Relaxed crystal structures

CuCd2AlSe4 (I-42m), relaxed in r2SCAN+rVV10:
{"group": "I-42m", "cell": {"a": 5.8, "c": 11.732}, "sites": [["Cu", "2a", 0, 0, 0], ["Cd", "4d", 0, 0.5, 0.25], ["Al", "2b", 0, 0, 0.5], ["Se", "8i", 0.2475, 0.2475, 0.3903]]}
